Relaxed structures: Cmcm Gd3NbO7(100) on Fm-3m ZrO2(110)

1 cell of Gd3NbO7(100) on 4 of ZrO2(110), with [001] along [1-10]; the film is strained by −3.6% and −4.3% in the plane and +4.8% along its normal. The learned potential PET-MAD placed the film on the substrate, for up to three pairs of terminations. DFT then relaxed up to 6 Å on each side of the interface, with the rest of the substrate held and the rest of the film rigid, and the same atoms of each slab alone.

The interface (30 Gd, 10 Nb, 158 O and 44 Zr atoms), relaxed in r2SCAN+rVV10:
242
Lattice="7.1852 0 0 0 10.1614 0 0 0 51.84" pbc="T T F"
O 1.797 1.227 6.502
O 5.389 1.227 6.502
O 1.796 3.863 6.502
O 5.388 3.863 6.502
O 1.797 6.308 6.502
O 5.389 6.308 6.502
O 1.796 8.944 6.502
O 5.388 8.944 6.502
Zr 0.001 5.079 6.766
Zr 3.593 5.079 6.766
Zr 0.001 10.16 6.766
Zr 3.593 10.16 6.766
Zr 1.798 2.539 8.156
Zr 5.391 2.539 8.156
Zr 1.798 7.62 8.156
Zr 5.391 7.62 8.156
O 0.001 1.272 8.339
O 3.593 1.272 8.339
O 0.002 3.796 8.338
O 3.594 3.796 8.338
O 0.001 6.353 8.339
O 3.593 6.353 8.339
O 0.002 8.877 8.338
O 3.594 8.877 8.338
O 1.797 1.271 10.132
O 5.39 1.271 10.132
O 1.797 3.819 10.132
O 5.389 3.819 10.132
O 1.797 6.352 10.132
O 5.39 6.352 10.132
O 1.797 8.9 10.132
O 5.389 8.9 10.132
Zr 0 0 10.206
Zr 3.592 0 10.206
Zr 0 5.081 10.206
Zr 3.592 5.081 10.206
O 0 1.27 11.921
O 3.593 1.27 11.921
Zr 1.796 2.54 11.921
Zr 5.389 2.54 11.921
O 0 3.811 11.921
O 3.593 3.811 11.921
O 0 6.351 11.921
O 3.593 6.351 11.921
Zr 1.796 7.621 11.921
Zr 5.389 7.621 11.921
O 0 8.891 11.921
O 3.593 8.891 11.921
Zr 0 0 13.717
Zr 3.593 0 13.717
O 1.796 1.27 13.717
O 5.389 1.27 13.717
O 1.796 3.811 13.717
O 5.389 3.811 13.717
Zr 0 5.081 13.717
Zr 3.593 5.081 13.717
O 1.796 6.351 13.717
O 5.389 6.351 13.717
O 1.796 8.891 13.717
O 5.389 8.891 13.717
O 0 1.27 15.514
O 3.593 1.27 15.514
Zr 1.796 2.54 15.514
Zr 5.389 2.54 15.514
O 0 3.811 15.514
O 3.593 3.811 15.514
O 0 6.351 15.514
O 3.593 6.351 15.514
Zr 1.796 7.621 15.514
Zr 5.389 7.621 15.514
O 0 8.891 15.514
O 3.593 8.891 15.514
Zr 0 0 17.31
Zr 3.593 0 17.31
O 1.796 1.27 17.31
O 5.389 1.27 17.31
O 1.796 3.811 17.31
O 5.389 3.811 17.31
Zr 0 5.081 17.31
Zr 3.593 5.081 17.31
O 1.796 6.351 17.31
O 5.389 6.351 17.31
O 1.796 8.891 17.31
O 5.389 8.891 17.31
O 0 1.27 19.106
O 3.593 1.27 19.106
Zr 1.796 2.54 19.106
Zr 5.389 2.54 19.106
O 0 3.811 19.106
O 3.593 3.811 19.106
O 0 6.351 19.106
O 3.593 6.351 19.106
Zr 1.796 7.621 19.106
Zr 5.389 7.621 19.106
O 0 8.891 19.106
O 3.593 8.891 19.106
Zr 7.113 0.001 20.805
O 5.36 9.043 20.772
Zr 3.621 0.04 20.873
O 1.834 1.414 20.887
O 5.356 1.386 20.904
O 1.792 3.937 20.931
O 5.396 3.936 20.876
Zr 3.596 5.066 20.944
O 1.793 6.454 20.858
O 1.821 9.008 20.933
Zr 0.006 5.071 20.956
O 5.404 6.452 21.064
O 7.101 8.768 22.529
O 0.029 1.146 22.566
Zr 1.814 7.67 22.583
Zr 1.795 2.537 22.713
O 3.611 3.651 22.656
O 7.169 3.673 22.694
O 3.687 8.749 22.735
O 3.535 1.151 22.76
Zr 5.389 2.488 22.779
O 0.261 6.24 22.929
O 3.378 6.218 22.895
Zr 5.399 7.471 22.942
Zr 0.002 10.059 24.154
O 5.505 1.164 24.444
O 5.408 3.735 24.434
Zr 3.87 10.056 24.433
O 1.569 1.31 24.548
O 1.798 4.097 24.474
O 5.418 6.209 24.485
O 1.596 8.639 24.471
Zr 3.758 4.887 24.591
Zr 7.042 4.926 24.642
O 5.542 8.833 24.564
O 3.288 6.114 26.146
O 3.245 9.879 26.258
Gd 1.765 2.639 26.352
O 0.437 6.253 26.396
O 3.726 3.696 26.492
O 6.998 3.782 26.495
Gd 2.076 7.854 26.565
Nb 3.572 5.04 27.904
Nb 7.17 5.114 27.922
O 5.363 5.683 27.99
O 1.767 4.306 28.092
O 5.381 8.918 28.127
O 1.629 1.506 28.16
O 1.532 8.986 28.308
Gd 3.592 0.124 28.442
O 5.282 1.515 28.397
Gd 6.99 0.162 28.668
O 3.061 6.752 28.69
O 0.181 6.418 29.461
O 6.905 3.95 29.618
Gd 5.234 7.422 29.633
O 3.767 4.203 29.706
Gd 1.769 2.902 29.948
Gd 1.712 7.869 30.207
Gd 5.27 2.559 30.279
O 3.263 1.357 30.526
O 3.745 8.944 30.46
O 6.761 8.939 30.619
O 0.225 1.362 30.669
Gd 7.095 5.207 31.595
O 5.292 6.546 31.912
Nb 3.518 0.038 32.02
O 5.308 0.826 32.024
O 1.671 3.791 32.047
O 1.754 6.54 31.977
O 1.703 9.465 32.02
Nb 7.087 0.042 32.055
O 5.396 3.791 32.127
Gd 3.542 5.109 32.355
O 3.169 1.341 33.399
O 3.862 8.877 33.373
O 0.098 1.293 33.624
O 6.927 8.937 33.615
Gd 5.24 2.381 33.836
Gd 1.788 7.857 33.834
Gd 1.649 2.771 34.135
Gd 5.378 7.459 34.132
O 3.694 3.861 34.35
O 3.333 6.373 34.352
O 6.761 3.81 34.577
O 0.269 6.443 34.6
Gd 7.103 0.03 35.602
O 5.312 1.378 35.933
O 1.71 1.48 35.936
O 1.713 4.347 35.931
Nb 3.509 5.117 35.949
Nb 7.102 5.118 35.912
O 5.305 5.888 35.934
O 5.303 8.752 35.928
O 1.72 8.854 35.932
Gd 3.51 0.041 36.256
O 3.862 3.797 37.267
O 3.169 6.421 37.294
O 6.927 3.856 37.509
O 0.098 6.373 37.518
Gd 1.788 2.776 37.728
Gd 5.24 7.462 37.73
Gd 5.378 2.378 38.026
Gd 1.649 7.852 38.029
O 3.333 1.293 38.246
O 3.694 8.942 38.244
O 0.269 1.363 38.495
O 6.761 8.891 38.471
Gd 7.103 5.111 39.496
Nb 3.509 0.037 39.843
Nb 7.102 0.037 39.806
O 5.305 0.807 39.828
O 5.303 3.672 39.823
O 1.72 3.774 39.827
O 5.312 6.459 39.828
O 1.71 6.561 39.831
O 1.713 9.428 39.826
Gd 3.51 5.122 40.15
O 3.933 8.917 41.157
O 3.149 1.245 41.384
O 0.167 1.277 41.362
O 6.859 8.895 41.369
Gd 5.301 2.433 41.613
Gd 1.802 7.75 41.587
Gd 5.369 7.335 41.86
O 0.213 6.214 42.032
Gd 1.588 2.868 42.053
O 3.65 3.81 42.064
O 3.385 6.317 42.095
O 6.75 3.674 42.79
O 1.862 9.008 43.333
Gd 7.109 9.966 43.282
Gd 3.414 0.195 43.409
O 5.412 1.266 43.567
O 5.422 5.952 43.637
O 1.784 4.474 43.77
Nb 3.667 4.939 43.832
Nb 0.237 5.646 43.923
O 5.041 8.811 43.905
O 1.264 1.51 43.966
Gd 6.567 2.763 44.698
O 4.421 3.56 44.738
O 0.177 7.325 44.72
O 3.374 6.239 45.189
Gd 5.215 7.281 45.309
O 6.833 4.752 45.484

The strained slab of Cmcm Gd3NbO7(100) alone (30 Gd, 10 Nb and 70 O atoms), relaxed in r2SCAN+rVV10:
110
Lattice="7.1852 0 0 0 10.1614 0 0 0 32" pbc="T T F"
O 3.231 5.237 6.43
Gd 1.841 3.168 6.518
O 7.101 4.092 6.581
O 0.849 6.764 7.03
Gd 3.071 7.47 7.019
O 3.846 2.883 7.729
O 4.906 8.796 7.69
O 1.471 1.469 7.772
Nb 0.103 5.379 7.961
O 5.391 5.859 7.993
O 1.959 8.993 8.145
Gd 7.032 9.921 8.103
Nb 3.854 4.71 8.188
O 1.824 4.413 8.328
Gd 3.568 0.415 8.474
O 5.632 1.175 8.628
O 3.212 6.618 8.976
O 6.898 4.026 9.685
O 0.105 6.515 9.704
Gd 5.242 7.486 9.787
Gd 1.754 2.947 10.031
O 3.785 4.242 10.088
Gd 1.746 7.911 10.187
Gd 5.402 2.529 10.312
O 6.852 9.129 10.313
O 3.794 9.061 10.431
O 3.28 1.404 10.488
O 0.345 1.499 10.912
Gd 7.117 5.247 11.654
O 5.285 6.613 11.91
Nb 3.516 0.039 12.04
Nb 7.113 0.08 12.018
O 5.31 0.795 12.009
O 1.815 6.591 11.96
O 1.707 9.432 11.997
O 1.675 3.828 12.078
O 5.455 3.785 12.162
Gd 3.562 5.1 12.33
O 3.175 1.347 13.398
O 3.868 8.884 13.371
O 0.103 1.3 13.623
O 6.932 8.944 13.614
Gd 5.246 2.388 13.835
Gd 1.793 7.864 13.833
Gd 1.654 2.778 14.134
Gd 5.383 7.466 14.131
O 3.7 3.868 14.349
O 3.338 6.38 14.351
O 6.766 3.817 14.575
O 0.274 6.45 14.599
Gd 7.109 0.037 15.601
O 5.318 1.385 15.932
O 1.716 1.487 15.935
O 1.718 4.354 15.93
Nb 3.514 5.124 15.948
Nb 7.107 5.125 15.911
O 5.311 5.895 15.932
O 5.308 8.759 15.927
O 1.726 8.861 15.931
Gd 3.515 0.048 16.255
O 3.868 3.804 17.266
O 3.175 6.428 17.293
O 6.932 3.863 17.508
O 0.103 6.38 17.517
Gd 1.793 2.783 17.727
Gd 5.246 7.468 17.729
Gd 5.383 2.385 18.026
Gd 1.654 7.858 18.029
O 3.338 1.3 18.245
O 3.7 8.949 18.243
O 0.274 1.369 18.494
O 6.766 8.898 18.47
Gd 7.109 5.117 19.495
Nb 3.514 0.043 19.842
Nb 7.107 0.044 19.805
O 5.311 0.814 19.827
O 5.308 3.678 19.822
O 1.726 3.78 19.826
O 5.318 6.465 19.827
O 1.716 6.568 19.83
O 1.718 9.434 19.825
Gd 3.515 5.129 20.149
O 3.939 8.924 21.155
O 0.173 1.284 21.361
O 3.154 1.252 21.383
O 6.864 8.902 21.368
Gd 5.306 2.44 21.612
Gd 1.807 7.756 21.587
Gd 5.374 7.342 21.859
O 0.218 6.22 22.031
Gd 1.593 2.874 22.052
O 3.656 3.817 22.063
O 3.391 6.323 22.094
O 6.755 3.681 22.789
O 1.867 9.015 23.332
Gd 7.114 9.973 23.281
Gd 3.419 0.202 23.408
O 5.417 1.272 23.566
O 5.427 5.959 23.636
O 1.789 4.481 23.769
Nb 3.672 4.946 23.831
Nb 0.243 5.653 23.922
O 5.046 8.818 23.904
O 1.269 1.516 23.965
Gd 6.572 2.77 24.697
O 4.426 3.567 24.737
O 0.182 7.332 24.719
O 3.38 6.246 25.188
Gd 5.22 7.287 25.308
O 6.838 4.759 25.483

The interface (30 Gd, 10 Nb, 158 O and 44 Zr atoms), relaxed in r2SCAN+rVV10:
242
Lattice="7.1852 0 0 0 10.1614 0 0 0 53.76" pbc="T T F"
O 1.797 1.227 7.112
O 5.389 1.227 7.112
O 1.796 3.863 7.111
O 5.388 3.863 7.111
O 1.797 6.308 7.112
O 5.389 6.308 7.112
O 1.796 8.944 7.111
O 5.388 8.944 7.111
Zr 0.001 5.079 7.375
Zr 3.593 5.079 7.375
Zr 0.001 10.16 7.375
Zr 3.593 10.16 7.375
Zr 1.798 2.539 8.765
Zr 5.391 2.539 8.765
Zr 1.798 7.62 8.765
Zr 5.391 7.62 8.765
O 0.001 1.272 8.948
O 3.593 1.272 8.948
O 0.002 3.796 8.947
O 3.594 3.796 8.947
O 0.001 6.353 8.948
O 3.593 6.353 8.948
O 0.002 8.877 8.947
O 3.594 8.877 8.947
O 1.797 1.271 10.742
O 5.39 1.271 10.742
O 1.797 3.819 10.742
O 5.389 3.819 10.742
O 1.797 6.352 10.742
O 5.39 6.352 10.742
O 1.797 8.9 10.742
O 5.389 8.9 10.742
Zr 0 0 10.815
Zr 3.592 0 10.815
Zr 0 5.081 10.815
Zr 3.592 5.081 10.815
O 0 1.27 12.53
O 3.593 1.27 12.53
Zr 1.796 2.54 12.53
Zr 5.389 2.54 12.53
O 0 3.811 12.53
O 3.593 3.811 12.53
O 0 6.351 12.53
O 3.593 6.351 12.53
Zr 1.796 7.621 12.53
Zr 5.389 7.621 12.53
O 0 8.891 12.53
O 3.593 8.891 12.53
Zr 0 0 14.327
Zr 3.593 0 14.327
O 1.796 1.27 14.327
O 5.389 1.27 14.327
O 1.796 3.811 14.327
O 5.389 3.811 14.327
Zr 0 5.081 14.327
Zr 3.593 5.081 14.327
O 1.796 6.351 14.327
O 5.389 6.351 14.327
O 1.796 8.891 14.327
O 5.389 8.891 14.327
O 0 1.27 16.123
O 3.593 1.27 16.123
Zr 1.796 2.54 16.123
Zr 5.389 2.54 16.123
O 0 3.811 16.123
O 3.593 3.811 16.123
O 0 6.351 16.123
O 3.593 6.351 16.123
Zr 1.796 7.621 16.123
Zr 5.389 7.621 16.123
O 0 8.891 16.123
O 3.593 8.891 16.123
Zr 0 0 17.919
Zr 3.593 0 17.919
O 1.796 1.27 17.919
O 5.389 1.27 17.919
O 1.796 3.811 17.919
O 5.389 3.811 17.919
Zr 0 5.081 17.919
Zr 3.593 5.081 17.919
O 1.796 6.351 17.919
O 5.389 6.351 17.919
O 1.796 8.891 17.919
O 5.389 8.891 17.919
O 0 1.27 19.716
O 3.593 1.27 19.716
Zr 1.796 2.54 19.716
Zr 5.389 2.54 19.716
O 0 3.811 19.716
O 3.593 3.811 19.716
O 0 6.351 19.716
O 3.593 6.351 19.716
Zr 1.796 7.621 19.716
Zr 5.389 7.621 19.716
O 0 8.891 19.716
O 3.593 8.891 19.716
O 5.405 6.247 21.443
O 1.763 1.152 21.509
O 1.866 3.645 21.513
Zr 3.6 5.01 21.523
Zr 7.167 5.059 21.46
O 1.821 8.757 21.496
O 5.37 8.797 21.481
Zr 0.027 10.143 21.477
Zr 3.544 10.155 21.491
O 5.411 1.136 21.555
O 5.312 3.686 21.558
O 1.796 6.187 21.583
O 0.048 3.867 23.169
Zr 5.416 7.706 23.196
O 0.018 8.957 23.238
O 3.51 1.31 23.328
O 7.077 6.412 23.337
O 3.587 8.944 23.289
O 0.054 1.322 23.439
Zr 1.77 2.559 23.395
O 3.787 6.428 23.384
Zr 1.833 7.53 23.442
Zr 5.346 2.408 23.477
O 3.468 3.868 23.464
Zr 0.018 5.016 24.875
O 5.474 3.755 24.991
O 1.849 6.051 24.956
O 5.434 8.695 25.028
O 1.737 8.75 25.036
Zr 0.066 10.067 25.023
O 5.327 1.034 25.092
Zr 3.832 5.108 25.114
Zr 3.572 10.018 25.052
O 1.346 3.509 25.281
O 1.9 1.06 25.424
O 5.589 6.147 25.716
O 3.381 4.566 26.947
Gd 2.289 2.632 27.105
Gd 5.445 7.947 27.118
O 3.583 9.206 27.114
O 7.048 9.608 27.13
O 4.114 1.561 27.925
O 1.713 0.747 28.684
Nb 3.585 0.082 28.815
O 1.561 3.654 28.897
O 5.287 6.612 28.87
O 5.342 9.361 29.041
Nb 7.136 10.146 29.023
Gd 3.426 5.214 29.055
O 1.57 6.492 29.185
O 5.153 3.946 29.36
Gd 7.009 5.094 29.42
O 6.681 1.522 29.889
O 3.254 8.941 30.469
O 0.234 9.086 30.527
O 3.609 1.231 30.558
Gd 1.596 2.305 30.713
Gd 5.294 7.866 30.8
Gd 5.151 2.751 31.106
Gd 1.722 7.44 31.13
O 0.093 3.808 31.387
O 6.813 6.346 31.384
O 3.043 3.808 31.538
O 3.794 6.34 31.494
Gd 3.443 0.003 32.52
O 1.622 1.367 32.844
O 5.282 1.368 32.907
O 5.235 4.316 32.915
Nb 3.445 5.069 32.915
Nb 7.051 5.055 32.931
O 1.658 5.839 32.922
O 5.231 8.764 32.901
O 1.699 8.755 32.965
Gd 7.056 10.116 33.277
O 0.207 3.735 34.265
O 6.699 6.359 34.292
O 3.272 3.795 34.507
O 3.628 6.311 34.516
Gd 5.318 2.715 34.727
Gd 1.585 7.4 34.728
Gd 1.723 2.317 35.025
Gd 5.179 7.79 35.028
O 6.863 1.231 35.244
O 0.039 8.88 35.242
O 3.799 1.301 35.493
O 3.106 8.829 35.469
Gd 3.448 5.049 36.495
O 1.65 0.745 36.826
O 1.648 3.61 36.821
O 5.25 3.712 36.825
O 1.657 6.397 36.826
O 5.24 6.499 36.829
O 5.243 9.366 36.824
Nb 3.447 10.137 36.804
Nb 7.039 10.136 36.841
Gd 7.04 5.06 37.148
O 6.699 1.279 38.186
O 0.207 8.816 38.159
O 3.628 1.231 38.411
O 3.272 8.875 38.402
Gd 1.585 2.319 38.622
Gd 5.318 7.795 38.621
Gd 5.179 2.709 38.922
Gd 1.723 7.397 38.919
O 0.039 3.799 39.137
O 6.863 6.312 39.138
O 3.106 3.748 39.363
O 3.799 6.381 39.387
Gd 3.448 10.129 40.389
O 1.657 1.316 40.72
O 5.24 1.419 40.723
O 5.243 4.285 40.718
Nb 3.447 5.056 40.699
Nb 7.039 5.056 40.736
O 1.65 5.826 40.72
O 1.648 8.691 40.715
O 5.25 8.793 40.719
Gd 7.04 10.141 41.043
O 6.599 6.399 41.959
O 0.227 3.804 42.166
O 3.217 3.783 42.284
O 3.664 6.316 42.271
Gd 5.327 2.738 42.495
Gd 1.514 7.364 42.537
Gd 1.717 2.285 42.769
Gd 5.168 7.795 42.851
O 6.872 1.232 43.013
O 7.141 8.898 42.991
O 3.855 1.129 43.136
O 3.07 8.629 43.612
Gd 3.458 5.056 44.18
O 1.495 6.073 44.219
O 5.187 3.725 44.391
O 1.707 0.753 44.454
Nb 3.538 10.155 44.566
O 5.277 6.485 44.683
Nb 7.027 10.157 44.654
Gd 7.061 4.779 44.834
O 1.835 3.453 44.909
O 5.271 9.281 44.891
O 0.572 8.836 45.754
O 6.865 1.34 45.974
O 3.398 0.625 46.349
Gd 1.698 1.933 46.308
Gd 6.206 7.451 46.326
O 6.966 5.641 46.782

The strained slab of Cmcm Gd3NbO7(100) alone (30 Gd, 10 Nb and 70 O atoms), relaxed in r2SCAN+rVV10:
110
Lattice="7.1852 0 0 0 10.1614 0 0 0 33.6" pbc="T T F"
O 3.364 4.498 6.688
Gd 2.581 2.665 7.162
Gd 5.318 8.204 7.17
O 7.024 9.549 7.205
O 3.274 8.762 7.576
O 4.148 1.286 7.759
Gd 3.436 5.408 8.64
O 5.452 6.686 8.604
O 1.689 0.823 8.688
O 1.711 3.668 8.84
Nb 3.443 10.12 8.884
Nb 7.111 0 8.995
O 1.545 6.472 9.146
O 5.306 9.37 9.072
O 5.022 4.084 9.324
Gd 7.034 5.067 9.358
O 6.628 1.594 9.786
O 3.569 1.217 10.545
O 3.264 8.907 10.527
O 0.238 9.107 10.518
Gd 1.566 2.307 10.695
Gd 5.307 7.841 10.797
Gd 5.096 2.778 11.032
Gd 1.714 7.404 11.102
O 0.063 3.812 11.316
O 6.808 6.319 11.311
O 3.796 6.301 11.421
O 2.991 3.709 11.666
Gd 3.439 0.012 12.519
O 1.602 1.351 12.816
O 5.29 1.382 12.845
O 5.242 4.319 12.872
Nb 7.055 5.041 12.899
Nb 3.446 5.063 12.872
O 1.65 5.846 12.88
O 1.696 8.74 12.929
O 5.233 8.748 12.852
Gd 7.056 10.109 13.232
O 0.206 3.728 14.227
O 6.698 6.352 14.253
O 3.27 3.787 14.469
O 3.626 6.304 14.478
Gd 5.316 2.707 14.688
Gd 1.584 7.393 14.69
Gd 1.721 2.309 14.986
Gd 5.177 7.782 14.989
O 6.861 1.224 15.206
O 0.037 8.873 15.204
O 3.104 8.822 15.431
O 3.797 1.294 15.454
Gd 3.446 5.041 16.456
O 1.648 0.738 16.788
O 1.646 3.603 16.782
O 5.249 3.705 16.786
O 1.656 6.389 16.787
O 5.239 6.492 16.79
O 5.242 9.359 16.785
Nb 3.445 10.13 16.766
Nb 7.037 10.129 16.803
Gd 7.038 5.053 17.11
O 6.698 1.271 18.148
O 0.206 8.809 18.121
O 3.626 1.224 18.372
O 3.27 8.868 18.363
Gd 1.584 2.312 18.584
Gd 5.316 7.788 18.582
Gd 5.177 2.702 18.884
Gd 1.721 7.39 18.881
O 0.037 3.792 19.098
O 6.861 6.304 19.1
O 3.104 3.741 19.325
O 3.797 6.374 19.349
Gd 3.446 10.122 20.351
O 1.656 1.309 20.682
O 5.239 1.411 20.685
O 5.242 4.278 20.68
Nb 3.445 5.049 20.66
Nb 7.037 5.048 20.697
O 1.648 5.819 20.682
O 1.646 8.683 20.677
O 5.249 8.785 20.681
Gd 7.038 10.134 21.004
O 6.597 6.392 21.921
O 0.226 3.797 22.127
O 3.216 3.776 22.245
O 3.662 6.308 22.233
Gd 5.325 2.731 22.457
Gd 1.513 7.357 22.498
Gd 1.716 2.278 22.73
Gd 5.166 7.788 22.813
O 6.871 1.225 22.975
O 7.139 8.89 22.952
O 3.853 1.121 23.098
O 3.068 8.622 23.573
Gd 3.457 5.049 24.141
O 1.493 6.066 24.18
O 1.705 0.746 24.416
O 5.185 3.718 24.352
Nb 3.536 10.148 24.527
O 5.276 6.478 24.644
Nb 7.025 10.15 24.615
Gd 7.059 4.772 24.795
O 1.834 3.445 24.871
O 5.269 9.274 24.852
O 0.57 8.829 25.715
O 6.863 1.333 25.936
O 3.397 0.617 26.311
Gd 1.696 1.926 26.269
Gd 6.204 7.444 26.288
O 6.964 5.634 26.744

The interface (30 Gd, 10 Nb, 158 O and 44 Zr atoms), relaxed in r2SCAN+rVV10:
242
Lattice="7.1852 0 0 0 10.1614 0 0 0 53.76" pbc="T T F"
O 1.797 1.227 7.376
O 5.389 1.227 7.376
O 1.796 3.863 7.375
O 5.388 3.863 7.375
O 1.797 6.308 7.376
O 5.389 6.308 7.376
O 1.796 8.944 7.375
O 5.388 8.944 7.375
Zr 0.001 5.079 7.639
Zr 3.593 5.079 7.639
Zr 0.001 10.16 7.639
Zr 3.593 10.16 7.639
Zr 1.798 2.539 9.03
Zr 5.391 2.539 9.03
Zr 1.798 7.62 9.03
Zr 5.391 7.62 9.03
O 0.001 1.272 9.212
O 3.593 1.272 9.212
O 0.002 3.796 9.211
O 3.594 3.796 9.211
O 0.001 6.353 9.212
O 3.593 6.353 9.212
O 0.002 8.877 9.211
O 3.594 8.877 9.211
O 1.797 1.271 11.006
O 5.39 1.271 11.006
O 1.797 3.819 11.006
O 5.389 3.819 11.006
O 1.797 6.352 11.006
O 5.39 6.352 11.006
O 1.797 8.9 11.006
O 5.389 8.9 11.006
Zr 0 0 11.079
Zr 3.592 0 11.079
Zr 0 5.081 11.079
Zr 3.592 5.081 11.079
O 0 1.27 12.795
O 3.593 1.27 12.795
Zr 1.796 2.54 12.795
Zr 5.389 2.54 12.795
O 0 3.811 12.795
O 3.593 3.811 12.795
O 0 6.351 12.795
O 3.593 6.351 12.795
Zr 1.796 7.621 12.795
Zr 5.389 7.621 12.795
O 0 8.891 12.795
O 3.593 8.891 12.795
Zr 0 0 14.591
Zr 3.593 0 14.591
O 1.796 1.27 14.591
O 5.389 1.27 14.591
O 1.796 3.811 14.591
O 5.389 3.811 14.591
Zr 0 5.081 14.591
Zr 3.593 5.081 14.591
O 1.796 6.351 14.591
O 5.389 6.351 14.591
O 1.796 8.891 14.591
O 5.389 8.891 14.591
O 0 1.27 16.387
O 3.593 1.27 16.387
Zr 1.796 2.54 16.387
Zr 5.389 2.54 16.387
O 0 3.811 16.387
O 3.593 3.811 16.387
O 0 6.351 16.387
O 3.593 6.351 16.387
Zr 1.796 7.621 16.387
Zr 5.389 7.621 16.387
O 0 8.891 16.387
O 3.593 8.891 16.387
Zr 0 0 18.183
Zr 3.593 0 18.183
O 1.796 1.27 18.183
O 5.389 1.27 18.183
O 1.796 3.811 18.183
O 5.389 3.811 18.183
Zr 0 5.081 18.183
Zr 3.593 5.081 18.183
O 1.796 6.351 18.183
O 5.389 6.351 18.183
O 1.796 8.891 18.183
O 5.389 8.891 18.183
O 0 1.27 19.98
O 3.593 1.27 19.98
Zr 1.796 2.54 19.98
Zr 5.389 2.54 19.98
O 0 3.811 19.98
O 3.593 3.811 19.98
O 0 6.351 19.98
O 3.593 6.351 19.98
Zr 1.796 7.621 19.98
Zr 5.389 7.621 19.98
O 0 8.891 19.98
O 3.593 8.891 19.98
O 5.373 1.247 21.702
Zr 3.623 5.072 21.719
O 1.876 6.275 21.744
O 5.338 6.277 21.705
O 1.762 8.816 21.699
Zr 3.608 0.015 21.799
O 1.699 3.745 21.761
O 5.458 3.773 21.784
Zr 0.012 5.068 21.763
Zr 0.01 10.157 21.789
O 1.831 1.198 21.929
O 5.434 8.857 21.912
O 0.023 6.467 23.342
O 3.552 3.832 23.424
Zr 1.811 7.489 23.446
Zr 5.382 2.679 23.544
O 3.631 6.391 23.592
O 3.35 8.96 23.611
O 3.863 1.26 23.728
O 6.97 1.28 23.667
O 7.169 3.886 23.738
Zr 5.461 7.511 23.683
O 0.269 8.949 23.723
Zr 1.769 2.665 23.75
O 1.794 1.215 25.203
O 5.552 6.036 25.181
O 5.341 8.804 25.218
Zr 0.101 0.025 25.286
Zr 3.642 5.102 25.3
O 1.74 6.439 25.321
Zr 3.66 10.091 25.257
O 5.036 3.521 25.428
O 1.933 3.903 25.377
Zr 0.125 5.067 25.659
O 5.58 0.863 26.149
O 2.006 9.149 26.141
O 7.155 3.852 27.33
O 3.638 5.718 27.315
Gd 2.03 7.319 27.433
Gd 5.313 2.617 27.46
O 0.042 6.332 27.453
O 3.199 3.171 28.135
Nb 7.123 5.076 29.004
Nb 3.416 4.666 29.114
O 5.364 1.316 29.244
O 5.32 4.349 29.156
O 1.807 5.715 29.193
O 1.802 8.582 29.216
O 1.711 1.102 29.547
O 5.25 8.729 29.469
Gd 7.119 9.982 29.68
Gd 3.541 10.084 29.736
O 0.339 3.677 30.303
O 6.813 6.274 30.448
O 3.378 3.665 30.831
O 3.721 6.132 30.829
Gd 5.475 2.739 31.005
Gd 1.7 7.206 31.021
Gd 5.277 7.616 31.348
Gd 1.733 2.262 31.366
O 0.189 8.777 31.642
O 6.872 1.142 31.653
O 3.918 1.155 31.769
O 3.18 8.805 31.756
Gd 3.553 4.962 32.808
O 5.373 3.583 33.142
O 1.754 0.646 33.175
O 1.733 3.58 33.196
O 1.753 6.346 33.166
O 5.34 6.349 33.22
O 5.329 9.276 33.174
Nb 7.133 10.038 33.188
Nb 3.551 10.059 33.191
Gd 7.143 4.979 33.568
O 0.305 8.729 34.531
O 6.797 1.192 34.558
O 3.725 1.145 34.783
O 3.369 8.789 34.774
Gd 1.683 2.233 34.994
Gd 5.415 7.709 34.993
Gd 5.277 2.623 35.294
Gd 1.821 7.311 35.291
O 0.137 3.713 35.509
O 6.96 6.225 35.51
O 3.203 3.662 35.735
O 3.896 6.295 35.759
Gd 3.546 10.043 36.761
O 1.755 1.23 37.092
O 5.338 1.332 37.095
O 5.341 4.199 37.09
Nb 3.545 4.97 37.071
Nb 7.136 4.969 37.108
O 1.748 5.74 37.092
O 1.745 8.604 37.087
O 5.348 8.706 37.091
Gd 7.138 10.054 37.415
O 0.305 3.649 38.426
O 6.797 6.273 38.452
O 3.369 3.708 38.668
O 3.725 6.225 38.677
Gd 5.415 2.628 38.887
Gd 1.683 7.313 38.889
Gd 1.821 2.23 39.185
Gd 5.277 7.703 39.188
O 6.96 1.145 39.405
O 0.137 8.794 39.403
O 3.203 8.743 39.63
O 3.896 1.214 39.654
Gd 3.546 4.962 40.655
O 1.748 0.659 40.986
O 1.745 3.523 40.981
O 5.348 3.625 40.985
O 1.755 6.31 40.986
O 5.338 6.413 40.989
O 5.341 9.279 40.984
Nb 7.136 10.05 41.002
Nb 3.545 10.051 40.965
Gd 7.138 4.974 41.309
O 6.735 1.133 42.419
O 0.355 8.807 42.418
O 3.816 1.142 42.541
O 3.273 8.798 42.535
Gd 1.751 2.333 42.824
Gd 5.345 7.607 42.826
Gd 5.228 2.742 43.056
Gd 1.863 7.197 43.056
O 0.098 3.723 43.266
O 6.997 6.216 43.258
O 3.232 3.709 43.554
O 3.863 6.244 43.571
Gd 3.545 10.047 44.418
Gd 7.138 10.053 44.371
O 1.723 1.087 44.595
O 5.371 8.854 44.595
O 5.342 4.23 44.857
O 1.748 5.707 44.857
O 5.366 1.344 45.037
Nb 7.139 4.966 44.961
O 1.721 8.593 45.036
Nb 3.547 4.974 45.139
O 0.223 3.613 46.233
O 6.86 6.334 46.218
Gd 5.439 2.784 46.502
O 3.503 3.606 46.478
O 3.585 6.334 46.48
Gd 1.641 7.153 46.5
